Orthorhombic Ti3Co3IrAl from first principles

This crystal was built from Ti3Ru4Al (I4/mmm; itself a constructed crystal) by replacing 75% of the Ru by Co in an ordered pattern, then replacing Ru by Ir.

Structure relaxed by r2SCAN in our DFT code. Relaxed separately: the hybrid HSE06 (our DFT code).

Computing times, on virtual CPUs of a shared AMD EPYC server
Method | k-points | One run
r2SCAN (our DFT code) | 6×6×6 | 3.4 min on 2 CPUs
r2SCAN (GPAW) | 6×6×6 | not given
r2SCAN (our DFT code, second run) | 6×6×6 | 2.6 min on 2 CPUs
HSE06 (our DFT code) | 6×6×6 | 3.1 min on 16 CPUs
PBEsol+DMFT (w2dynamics) | 6×6×6 | not given
One run is the wall time to compute the 16-atom cell from scratch, at fixed geometry with those k-points, plus any analysis of its bands, orbitals and charges, which differs between methods. DMFT's k-points and times are for primitive cells, which can have fewer atoms, and one run covers its bands and all the iterations of its loop.

r2SCAN tends to overstate a metal's moments. HSE06 tends to make a metal's bands too wide and its moments too large, so a GGA is often nearer to measurement. The density of states is a broadened average over interpolated bands, and can be 20% or more from the value at the Fermi level itself. Bulk Ti3Co3IrAl was computed with parallel spins. At its relaxed geometry under PBEsol, one antiparallel start ends about 20 meV per magnetic atom higher, and no other order was tried. That test may not hold for r2SCAN, which finds much larger moments. A review of the runs doubts the spin moment per atom from LDA (GPAW), as the smearing may have much effect on the result.

The crystal is orthorhombic (C2221). Its primitive cell in POSCAR format:
Ti3Co3IrAl
1.0
5.9967 0 0
0 0 -5.984
-2.9983 5.9872 0
Al Ti Co Ir
2 6 6 2
Direct
0.0081 0.5 0
0.4919 0 0
0.0097 0 0
0.4903 0.5 0
0.2477 0.5029 0.4895
0.7418 0.9971 0.4895
0.2523 0.0029 0.5105
0.7582 0.4971 0.5105
0.1224 0.75 0.7448
0.6259 0.25 0.7517
0.3771 0.75 0.2543
0.1229 0.25 0.7457
0.8741 0.75 0.2483
0.3776 0.25 0.2552
0.8756 0.25 0.2512
0.6244 0.75 0.7488

Formation energy (eV/atom): r2SCAN gives −0.666, HSE06 gives −0.789
Spin moment per atom (μB): r2SCAN gives 0.37, HSE06 gives 0.37
Volume per atom (Å³): r2SCAN gives 13.43, HSE06 gives 13.65
Density of states within 0.4 eV of E_F (states/eV per atom): r2SCAN gives 0.42, HSE06 gives 0.27

It has no band gap in r2SCAN. It has none in HSE06 either. LDA in the program GPAW disagrees on the density of states within 0.4 eV of E_F, giving 1.03 states/eV per atom. PBEsol in our DFT code disagrees on the density of states within 0.4 eV of E_F, giving 0.81 states/eV per atom. The hybrid HSE12 in our DFT code has no result, as its electronic state failed the program's own checks. Dynamical mean-field theory (PBEsol+DMFT in w2dynamics; U = 7.3 eV and J = 0.88 eV on Co d; U = 3.7 eV and J = 0.57 eV on Ti d) describes the paramagnet at 600 K. Such results depend on U and J. The paramagnet is a metal whose quasiparticles are damped, so its mass enhancement is rough. It has a mass enhancement of 1.8 and no large unscreened d moment.

At 0 K, the machine-learned potential PET-OMat-S finds no imaginary vibration at the zone centre.